Relaxed crystal structures

MgAs2O5 (P21/c), relaxed in r2SCAN:
{"group": "P2_1/c", "cell": {"a": 5.016, "b": 21.075, "c": 5.003, "beta": 119.76}, "sites": [["Mg", "4e", 0.3331, 0.0001, 0.6669], ["As", "4e", -0.0003, 0.0793, 0.0007], ["As", "4e", 0.3751, 0.2019, 0.1333], ["O", "4e", 0.6768, 0.0575, -0.0005], ["O", "4e", 0.0002, 0.0545, 0.6811], ["O", "4e", 0.3199, 0.0546, 0.3186], ["O", "4e", 0.0081, 0.1612, 0.0057], ["O", "4e", 0.2573, 0.2287, 0.7512]]}

MgAs2O5 (P-1), relaxed in r2SCAN:
{"group": "P-1", "cell": {"a": 5.015, "b": 5.049, "c": 11.33, "alpha": 107.38, "beta": 88.34, "gamma": 120.53}, "sites": [["Mg", "2i", 0.3338, 0.6667, -0.0004], ["As", "2i", 0.0574, 0.133, 0.156], ["As", "2i", 0.3873, 0.2202, 0.4037], ["O", "2i", 0.3593, 0.4111, 0.1069], ["O", "2i", 0.719, 0.0972, 0.1136], ["O", "2i", 0.042, 0.775, 0.1079], ["O", "2i", 0.1244, 0.2723, 0.3175], ["O", "2i", 0.7174, 0.64, 0.4475]]}

MgAs2O5 (P-1), relaxed in r2SCAN:
{"group": "P-1", "cell": {"a": 10.044, "b": 5.021, "c": 11.612, "alpha": 85.55, "beta": 90.45, "gamma": 119.51}, "sites": [["Mg", "2i", 0.0838, 0.3339, -0.0011], ["Mg", "2i", 0.5833, 0.3325, 0.0002], ["As", "2i", 0.2435, 0.97, 0.1439], ["As", "2i", 0.7433, 0.9653, 0.144], ["As", "2i", 0.205, 0.1416, 0.397], ["As", "2i", 0.9178, 0.2534, 0.3552], ["O", "2i", 0.4045, 0.2972, 0.1007], ["O", "2i", 0.0859, 0.9805, 0.0997], ["O", "2i", 0.2451, 0.6576, 0.1026], ["O", "2i", 0.9049, 0.2943, 0.0994], ["O", "2i", 0.5856, 0.9753, 0.1009], ["O", "2i", 0.7443, 0.6534, 0.1018], ["O", "2i", 0.2346, 0.9222, 0.2928], ["O", "2i", 0.7465, 0.9503, 0.2929], ["O", "2i", 1.009, 1.021, 0.3679], ["O", "2i", 0.1659, -0.1665, 0.5033]]}

MgAs2O5 (P-1), relaxed in r2SCAN:
{"group": "P-1", "cell": {"a": 8.712, "b": 8.745, "c": 12.141, "alpha": 103.06, "beta": 92.87, "gamma": 120}, "sites": [["Mg", "2i", 0.8325, 0.8327, -0.0015], ["Mg", "2i", 0.5011, 0.1665, 0.0012], ["Mg", "2i", 0.1666, 0.5006, 0.0007], ["As", "2i", 0.8781, 0.2332, 0.1434], ["As", "2i", 0.5456, 0.5678, 0.1418], ["As", "2i", 0.208, 0.8987, 0.1434], ["As", "2i", 1.015, 0.241, 0.3965], ["As", "2i", 0.6524, 0.8688, 0.3729], ["As", "2i", 0.3596, 0.2092, 0.3752], ["O", "2i", 0.9693, 0.4252, 0.1004], ["O", "2i", 0.6515, 0.107, 0.1012], ["O", "2i", 0.9677, 0.1046, 0.0975], ["O", "2i", 0.635, 0.7594, 0.098], ["O", "2i", 0.3194, 0.4415, 0.1013], ["O", "2i", 0.6377, 0.4405, 0.1009], ["O", "2i", 0.3056, 0.0945, 0.1032], ["O", "2i", 0.9828, 0.7719, 0.0992], ["O", "2i", 0.3036, 0.7742, 0.1019], ["O", "2i", 0.9246, 0.3082, 0.2929], ["O", "2i", 0.6009, 0.6437, 0.2912], ["O", "2i", 0.2508, -0.0317, 0.2926], ["O", "2i", 0.8697, -0.0045, 0.3396], ["O", "2i", 0.1994, 0.2608, 0.3297], ["O", "2i", 0.7361, 0.8479, 0.5023]]}

MgSb2O5 (P-1), relaxed in r2SCAN:
{"group": "P-1", "cell": {"a": 5.2, "b": 5.244, "c": 12.091, "alpha": 108.02, "beta": 85.95, "gamma": 121.46}, "sites": [["Mg", "2i", 0.3336, 0.6667, -0.0003], ["Sb", "2i", 0.0398, 0.1281, 0.1541], ["Sb", "2i", 0.3778, 0.1911, 0.4019], ["O", "2i", 0.3681, 0.425, 0.0987], ["O", "2i", 0.6827, 0.093, 0.1088], ["O", "2i", 0.0307, 0.7477, 0.1002], ["O", "2i", 0.1124, 0.2639, 0.3203], ["O", "2i", 0.7253, 0.6415, 0.4435]]}
